Relaxed structures: amorphous In64Sn24Ga12 oxide

A learned potential made each cell by melting and quenching, and DFT then relaxed it at 0 K.

A cell of the glass, with its volume free (Ga5In25O63Sn9), relaxed in r2SCAN+rVV10:
102
Lattice="11.0149 0 0 0 11.0149 0 0 0 11.0149" pbc="T T T"
O 4.893 0.438 0.085
Sn 1.506 4.67 0.06
O 5.4 8.195 0.427
O 9.164 8.221 0.366
O 0.672 6.549 0.617
In 6.785 4.04 0.839
O 2.045 0.222 0.893
Sn 8.338 1.119 1.023
O 3.198 5.448 0.978
In 3.639 1.637 1.156
O 8.482 5.14 1.288
O 5.094 3.113 1.546
O 0.306 9.275 1.732
O 0.727 4.279 1.847
Ga 5.539 7.617 2.187
O 5.706 5.759 2.266
Sn 9.428 8.699 2.278
O 8.613 10.57 2.296
O 7.868 2.54 2.385
Sn 4.118 4.52 2.589
O 2.824 2.776 2.709
Sn 1.228 10.763 2.729
In 1.062 6.19 2.754
O 10.078 6.923 2.803
O 7.197 8.209 2.88
O 10.99 1.265 3
Ga 9.141 5.329 2.989
O 5.931 0.226 3.36
O 4.271 8.279 3.371
O 3.063 0.272 3.454
In 0.737 3.095 3.579
O 2.877 5.529 3.759
Sn 7.471 10.083 3.966
In 6.785 2.139 4.132
O 10.57 4.741 4.072
O 1.516 7.68 4.14
O 9.191 9.001 4.327
Ga 3.493 1.927 4.361
O 4.855 3.405 4.37
O 8.053 5.451 4.427
In 4.478 10.132 4.528
O 0.601 10.184 4.548
In 6.83 6.973 4.856
O 8.097 0.624 5
Sn 3.294 7.269 4.98
In 10.135 0.544 5.105
O 2.291 3.15 5.151
O 4.962 6.138 5.288
In 10.942 8.317 5.308
O 6.383 9.087 5.338
O 10.571 2.509 5.52
O 4.63 1.025 5.627
O 7.61 3.215 5.669
In 9.4 4.459 5.874
Sn 3.925 4.424 5.989
O 3.865 8.876 6.119
O 10.156 6.675 6.393
O 2.645 5.926 6.454
O 1.951 0.611 6.568
In 1.145 2.581 6.887
O 7.213 7.032 6.928
O 10.231 10.441 6.989
O 1.24 8.345 7.059
O 5.388 4.336 7.429
O 0.091 4.392 7.422
In 5.797 8.783 7.364
In 6.916 2.73 7.498
O 3.11 3.085 7.504
In 3.878 0.889 7.575
Sn 1.116 10.202 7.688
In 1.069 6.272 7.788
In 9.049 7.546 7.92
O 8.427 4.155 8.102
O 7.582 1.008 8.328
In 6.506 5.748 8.472
O 7.96 9.195 8.52
O 10.936 1.894 8.579
O 5.144 10.37 8.568
O 5.216 2.052 8.789
Ga 10.054 3.545 8.768
O 5.226 7.418 8.845
In 9.207 10.96 8.925
O 2.48 0.084 9.061
O 10.732 7.144 9.2
In 3.997 3.712 9.28
O 2.483 5.407 9.382
O 0.116 10.097 9.509
O 7.976 6.617 9.658
Ga 6.31 0.86 9.809
O 5.478 4.922 10.221
In 0.925 1.11 10.338
O 10.648 4.321 10.301
In 3.869 9.919 10.253
In 4.044 6.686 10.441
O 2.671 8.311 10.39
In 7.256 8.565 10.442
O 2.423 2.813 10.62
In 0.611 8.47 10.746
O 7.516 10.674 10.739
O 7.272 2.309 10.757
O 9.923 1.041 10.881
In 9.641 6.117 10.873

A cell of the glass, with its volume free (Ga4In24O60Sn9), relaxed in r2SCAN+rVV10:
97
Lattice="10.743 0 0 0 10.743 0 0 0 10.743" pbc="T T T"
In 3.573 0.963 0.007
O 10.373 3.748 0.084
O 9.393 6.462 0.132
O 1.603 5.674 0.194
O 3.872 6.987 0.429
O 5.136 10.005 0.443
In 9.596 10.252 0.518
In 6.505 2.212 0.87
Sn 0.602 2.254 1.152
O 6.542 6.675 1.179
In 10.618 5.352 1.484
Sn 8.351 7.591 1.52
O 7.542 3.845 1.726
O 4.785 4.329 1.692
Sn 3.147 5.559 1.683
In 4.954 8.343 1.759
O 10.091 8.726 1.863
O 4.218 1.248 1.977
O 9.714 1.165 1.997
O 2.736 8.912 2.166
O 1.523 0.833 2.258
O 2.369 3.753 2.432
O 7.163 8.947 2.409
O 7.008 1.271 2.718
O 10.531 3.546 2.725
O 9.067 6.111 2.703
In 6.319 5.222 2.892
O 1.415 6.131 2.857
In 8.575 2.701 3.057
Sn 3.183 10.636 3.118
O 4.478 6.626 3.17
In 0.984 8.158 3.164
In 4.112 2.903 3.304
O 4.896 9.554 3.643
In 0.013 0.58 3.788
Sn 6.906 10.363 3.813
O 5.83 3.51 4.23
In 1.257 4.144 4.157
O 1.508 9.954 4.325
O 8.989 10.576 4.542
O 3.557 1.228 4.577
O 7.208 5.838 4.715
O 10.245 7.962 4.682
In 9.222 6.146 4.76
O 0.816 2.08 5.044
In 4.409 7.693 4.975
O 8.561 2.927 5.101
O 2.975 3.771 5.291
O 7.068 8.97 5.319
O 2.225 7.56 5.396
O 6.465 0.804 5.55
Ga 6.733 2.656 5.583
O 0.014 4.989 5.617
Sn 9.029 9.097 5.958
Ga 1.655 9.22 6.033
Sn 2.713 1.861 6.277
O 4.948 6.301 6.405
O 4.606 9.164 6.427
In 10.159 2.748 6.481
O 8.716 7.147 6.684
Ga 6.256 10.072 6.723
In 6.918 5.874 6.814
In 1.023 6.476 6.857
In 3.909 4.665 7.016
O 0.046 9.278 6.959
O 2.433 10.622 6.976
O 6.742 3.684 7.127
O 4.299 2.581 7.335
O 9.619 0.948 7.481
O 1.342 2.204 7.73
O 7.826 9.515 7.839
O 2.098 5.045 7.869
O 2.369 7.958 8.125
O 5.433 0.023 8.314
O 9.845 3.697 8.306
Sn 3.82 9.347 8.281
In 0.719 0.09 8.482
O 10.652 6.51 8.595
Ga 5.691 3.11 8.676
In 9.038 7.846 8.806
O 4.885 4.773 8.939
O 7.43 6.247 8.861
In 8.868 1.851 9.15
O 5.379 8.253 9.085
In 1.183 3.809 9.21
O 2.602 10.314 9.599
O 7.407 3.234 9.738
In 8.764 4.849 9.689
O 10.69 9.106 9.728
Sn 6.541 9.861 9.771
In 1.343 7.483 9.88
In 5.557 6.368 10.007
O 5.162 2.05 10.102
O 10.589 1.083 10.229
O 7.766 0.613 10.5
O 8.062 8.735 10.523
O 2.139 2.559 10.632

A cell of the glass, with its volume free (Ga5In25O63Sn9), relaxed in r2SCAN+rVV10:
102
Lattice="10.9665 0 0 0 10.9665 0 0 0 10.9665" pbc="T T T"
O 9.256 2.577 0.06
O 9.371 5.496 0.27
O 1.485 7.571 0.336
O 4.012 8.508 0.378
O 3.529 2.913 0.593
O 6.611 8.78 0.598
Sn 5.034 4.279 0.882
O 6.431 5.816 0.934
O 7.071 0.585 1.011
O 0.659 2.194 1.135
O 9.802 0.128 1.202
In 10.547 3.971 1.157
In 8.284 9.764 1.195
O 9.394 7.959 1.447
In 2.281 9.409 1.373
Sn 1.89 5.999 1.552
In 7.827 2.354 1.727
O 3.865 5.747 1.788
Sn 8.262 6.275 1.821
In 5.194 7.535 1.799
In 5.277 0.643 2
In 2.358 2.047 2.254
O 5.69 2.869 2.319
O 3.302 0.181 2.502
O 8.64 4.165 2.45
O 0.837 4.64 2.627
O 0.677 9.711 2.86
O 3.718 8.466 3.046
O 1.386 7.171 3.126
O 6.867 7.322 3.087
In 10.305 0.347 3.308
Sn 10.459 8.124 3.298
O 8.541 1.434 3.486
O 3.086 3.502 3.548
O 9.443 6.374 3.503
O 8.851 9.546 3.473
O 5.941 10.201 3.471
O 0.832 1.786 3.87
Ga 7.194 8.946 3.991
In 5.006 3.554 4.27
Ga 2.893 7.298 4.306
In 4.084 10.106 4.458
In 1.329 3.937 4.581
In 8.794 4.644 4.566
O 6.63 4.811 4.598
O 5.81 1.657 4.91
O 4.355 6.287 4.85
Ga 7.626 1.422 5.068
O 3.206 0.876 5.229
Ga 6.175 6.471 5.357
O 10.53 8.156 5.385
O 2.677 8.778 5.449
O 1.927 5.973 5.499
O 10.541 0.034 5.573
O 6.589 8.278 5.589
Sn 1.323 0.919 5.716
O 10.621 4.735 5.7
O 8.328 2.977 5.808
O 4.243 3.526 6.234
O 8.143 5.969 6.279
O 7.883 0.139 6.412
O 1.284 2.754 6.418
Sn 0.231 6.606 6.36
O 4.741 10.201 6.638
In 4.637 1.518 6.704
In 3.514 5.358 6.781
In 7.071 4.188 7.029
O 5.595 5.73 7.097
In 10.431 9.703 7.236
In 6.734 9.536 7.287
Sn 3.009 8.981 7.382
O 1.616 10.674 7.411
O 0.99 8.087 7.75
In 0.022 3.686 7.762
O 8.715 8.607 7.802
O 6.422 2.389 7.92
Ga 8.604 6.781 7.897
In 8.269 1.265 8.144
O 1.833 4.86 8.188
O 10.36 6.026 8.158
O 3.39 7.087 8.161
O 9.031 3.288 8.336
O 3.757 1.983 8.681
O 5.97 8.312 8.816
O 9.895 0.226 8.926
O 7.445 5.732 8.923
In 5.374 6.421 9.081
O 3.577 9.787 9.07
O 6.613 10.915 9.075
In 2.415 0.509 9.277
O 0.929 2.246 9.321
In 1.401 6.682 9.384
In 5.584 1.723 9.789
In 2.597 3.602 9.775
O 4.366 4.9 9.985
In 8.257 4.225 10.057
Sn 5.308 9.591 10.219
Sn 10.721 1.057 10.668
O 6.552 3.246 10.822
O 1.283 4.954 10.861
O 1.361 10.734 10.859
O 4.542 0.361 10.965

A cell of the glass, with its volume free (Ga4In24O62Sn10), relaxed in r2SCAN+rVV10:
100
Lattice="10.9474 0 0 0 10.9474 0 0 0 10.9474" pbc="T T T"
O 4.374 6.383 0.028
In 8.433 8.308 0.15
O 8.638 2.672 0.315
O 2.437 8.755 0.443
O 5.989 9.031 0.679
O 2.802 2.917 0.78
O 10.648 8.78 0.892
In 3.065 5.002 1.044
O 10.897 1.288 1.121
O 7.215 4.959 1.086
O 6.609 1.123 1.228
In 4.263 8.102 1.244
O 10.388 4.428 1.349
In 1.006 10.417 1.313
O 8.5 10.104 1.573
Ga 6.665 10.327 1.807
In 8.924 1.356 1.948
In 5.908 3.221 1.943
O 8.642 7.26 1.908
O 1.578 6.229 2.046
Ga 2.699 2.208 2.496
O 4.625 4.943 2.507
O 2.397 0.398 2.601
Ga 7.505 6.031 2.576
In 9.811 8.712 2.853
Sn 0.246 4.978 2.994
O 4.451 2.198 3.091
O 3.725 7.757 3.154
O 7.369 2.459 3.324
O 1.349 3.219 3.263
O 1.023 9.285 3.255
O 6.335 7.049 3.542
O 6.133 10.045 3.523
O 9.977 0.673 3.632
Sn 1.855 7.473 3.789
O 8.386 5.009 3.859
O 10.815 6.878 3.913
In 5.376 0.83 4.297
Sn 4.691 6.115 4.261
Ga 2.066 10.549 4.302
O 2.662 5.778 4.619
O 8.901 8.817 4.635
In 10.937 2.302 4.711
O 10.798 4.493 4.883
Sn 7.533 3.462 5.053
In 6.802 8.603 5.144
O 3.774 10.651 5.116
O 5.739 4.651 5.276
O 1.177 0.751 5.407
In 9.189 6.194 5.426
O 2.034 8.627 5.528
In 9.336 10.733 5.456
O 4.862 7.717 5.684
O 9.06 1.985 5.794
O 6.097 2.086 5.827
O 7.338 10.609 5.972
O 3.037 3.189 6.234
In 1.568 4.666 6.214
O 7.642 7.192 6.457
O 8.47 4.397 6.562
Sn 3.786 9.169 6.555
O 0.415 2.953 6.869
O 10.52 9.778 6.919
In 4.915 3.612 6.963
In 0.685 7.941 7.034
In 2.118 1.533 7.153
O 10.226 6.492 7.191
O 2.063 6.339 7.271
Sn 6.467 0.737 7.44
O 5.395 9.929 7.437
O 2.499 10.41 7.64
Sn 9.452 2.942 7.672
O 4.845 1.83 8.149
O 7.563 2.333 8.173
In 8.454 6.841 8.353
O 4.772 4.989 8.496
O 10.068 1.181 8.723
O 3.815 8.278 8.675
In 3.231 6.254 8.941
Sn 10.419 10.184 8.864
O 2.126 2.248 9.108
O 0.895 8.485 9.07
O 7.832 4.916 9.248
O 8.935 8.982 9.213
O 6.978 0.004 9.295
O 10.294 3.779 9.364
In 5.75 9.272 9.437
Sn 2.576 9.7 9.543
O 6.85 7.455 9.696
In 3.91 1.94 10.074
In 6.046 5.385 10.147
O 0.992 10.848 10.113
In 7.107 1.862 10.191
O 4.115 10.767 10.249
In 0.392 2.175 10.259
O 1.85 5.601 10.338
O 9.654 6.55 10.338
O 5.499 3.218 10.765
Sn 9.089 4.627 10.809
In 0.661 7.178 10.907

A cell of the glass, with its volume free (Ga5In25O63Sn9), relaxed in r2SCAN+rVV10:
102
Lattice="10.9762 0 0 0 10.9762 0 0 0 10.9762" pbc="T T T"
In 2.274 5.269 0.031
O 8.344 8.47 0.015
O 1.8 0.21 0.216
O 5.815 7.216 0.233
O 3.892 2.004 0.256
In 0.68 2.054 0.372
O 2.742 7.32 0.395
In 9.212 10.321 0.421
O 10.949 8.97 0.625
Ga 5.627 5.342 0.951
Sn 3.541 0.159 1.233
O 1.569 3.824 1.379
O 10.88 6.297 1.444
O 3.923 5.304 1.613
Sn 7.453 7.628 1.565
O 8.736 3.799 1.746
In 6.923 1.23 1.898
O 5.927 3.149 1.954
In 3.772 3.229 2.061
Ga 3.343 7.351 2.127
O 8.759 0.167 2.19
O 6.926 5.838 2.229
In 10.67 4.381 2.294
O 3.452 9.332 2.3
O 10.825 2.062 2.419
Sn 0.102 8.065 2.42
O 5.224 0.241 2.546
O 2.829 1.432 2.657
O 6.919 9.058 2.796
O 9.116 7.937 2.9
O 1.861 7.221 3.339
O 4.777 7.354 3.285
In 7.314 4.019 3.389
Ga 9.567 1.028 3.606
Sn 5.122 9.449 3.584
O 0.547 9.618 3.586
O 7.827 1.961 3.837
In 1.406 2.341 3.878
O 2.921 3.907 4.01
O 0.279 4.333 4.335
Ga 8.266 9.001 4.316
O 5.612 4.316 4.584
Ga 5.155 6.09 4.61
O 8.538 4.856 4.829
Sn 1.898 8.912 4.843
O 8.951 10.661 4.883
O 10.647 1.737 5.03
In 1.822 5.545 5.065
O 3.879 9.296 5.186
O 6.498 9.721 5.201
In 4.223 2.941 5.361
O 6.472 7.054 5.408
In 7.247 0.753 5.596
O 2.504 1.694 5.61
O 9.068 8.072 5.743
O 5.243 1.207 5.834
O 3.722 6.158 5.779
O 1.081 7.395 5.84
In 9.727 3.537 5.857
In 8.185 6.228 6.399
O 1.753 10.124 6.391
In 3.702 0.038 6.732
In 0.858 1.021 6.701
O 8.067 2.318 6.752
In 5.781 8.396 6.818
O 1.74 5.179 7.345
O 4.323 3.423 7.412
O 9.87 5.16 7.357
In 9.106 9.25 7.451
O 10.761 2.634 7.587
O 6.683 5.202 7.638
In 3.91 5.426 7.758
O 10.495 10.836 7.791
In 1.108 7.31 7.888
In 6.516 3.191 7.951
O 7.529 7.872 7.96
O 5.008 9.902 8.019
O 7.714 10.809 8.118
O 2.533 0.898 8.349
In 9.212 1.385 8.539
O 4.82 7.18 8.459
Sn 0.267 4.296 8.636
O 10.503 8.385 8.773
O 5.358 1.669 8.882
O 2.27 8.74 8.871
Sn 3.524 2.511 9.281
In 6.765 6.486 9.346
O 7.921 2.679 9.449
In 1 10.295 9.444
Sn 6.11 10.91 9.429
O 1.64 3.134 9.663
O 3.797 4.604 9.719
O 0.779 6.022 9.651
In 3.972 8.333 9.999
O 10.343 0.679 10.269
O 8.626 5.956 10.25
O 10.315 3.662 10.411
O 6.422 4.579 10.477
In 10.196 7.25 10.525
O 4.665 10.154 10.718
Sn 8.377 4.054 10.783
O 7.299 0.321 10.966

A cell of the glass, with its volume free (Ga5In25O63Sn9), relaxed in r2SCAN+rVV10:
102
Lattice="10.9646 0 0 0 10.9646 0 0 0 10.9646" pbc="T T T"
Sn 2.308 2.539 0.107
In 5.103 4.677 0.229
O 5.314 6.794 0.357
O 1.592 10.104 0.363
O 1.076 7.109 0.464
O 0.823 3.85 0.634
O 8.239 1.94 0.696
O 8.016 7.274 0.829
O 6.421 9.634 1.084
In 4.806 0.099 1.197
In 9.984 3.064 1.199
O 3.375 4.043 1.2
O 9.59 9.608 1.159
O 5.368 2.014 1.488
Ga 6.329 7.804 1.478
Sn 2.055 8.539 1.532
O 10.808 1.09 1.62
In 1.521 5.381 1.781
O 2.714 1.537 1.861
O 6.464 4.514 1.878
O 3.762 9.45 1.943
In 9.614 7.698 2.151
Sn 7.13 2.615 2.275
O 10.534 5.917 2.642
O 2.588 6.945 2.691
O 8.926 3.575 2.939
O 0.878 9.485 2.878
In 9.611 10.852 2.918
O 5.565 7.352 3.028
O 7.818 0.851 3.08
In 3.935 3.005 3.078
In 1.604 0.567 3.321
O 1.859 4.375 3.626
O 8.137 6.691 3.568
In 6.263 5.552 3.73
In 4.638 9.034 3.777
O 4.877 0.145 3.957
O 5.951 2.605 3.974
O 9.669 8.971 4.045
O 4.402 4.846 4.19
Sn 9.397 5.145 4.193
O 6.854 9.397 4.262
Ga 6.678 0.274 4.368
O 10.67 1.101 4.352
O 2.771 1.928 4.611
Sn 2.766 6.009 4.568
O 2.38 10.215 4.876
In 0.755 8.939 5.005
O 1.002 6.907 5.139
O 3.731 7.719 5.09
Sn 8.138 8.183 5.142
O 7.621 4.566 5.265
In 1.388 3.249 5.388
O 10.535 4.25 5.575
In 3.788 0.391 5.875
O 9.24 6.662 5.893
O 7.479 0.976 5.965
In 6.347 2.884 5.961
O 6.545 7.113 5.977
In 9.652 1.277 6.204
O 2.488 4.847 6.306
Ga 4.929 7.957 6.437
O 5.171 9.772 6.51
O 10.886 10.372 6.544
O 4.767 1.906 6.87
In 0.073 5.978 6.883
O 8.392 9.254 6.878
O 0.626 2.1 7.065
O 5.758 4.471 7.138
Sn 7.428 5.646 7.111
Ga 1.164 0.412 7.589
In 6.818 10.355 7.649
O 4.194 6.957 7.709
O 2.938 0.074 7.879
In 3.776 4.689 7.932
O 0.743 7.721 7.861
O 9.026 2.325 7.965
O 9.151 5.24 8.047
In 10.12 9.083 8.151
O 0.927 5.039 8.606
In 10.647 3.411 8.798
In 4.695 1.756 8.957
O 6.763 6.258 8.966
O 6.537 0.799 9.078
O 0.769 10.283 9.056
O 3.076 3.044 9.249
O 6.275 8.987 9.23
In 1.792 6.829 9.453
Sn 5.037 7.412 9.467
Ga 2.638 10.175 9.649
O 9.182 10.743 9.61
In 7.764 2.389 9.685
O 9.321 7.956 9.653
O 5.91 3.378 9.803
O 3.65 5.704 9.765
O 3.254 8.452 9.902
In 8.607 6.059 10.007
O 0.607 1.789 10.055
O 3.676 0.609 10.431
O 9.22 4.068 10.4
In 7.95 9.328 10.596
Sn 10.785 10.963 10.837
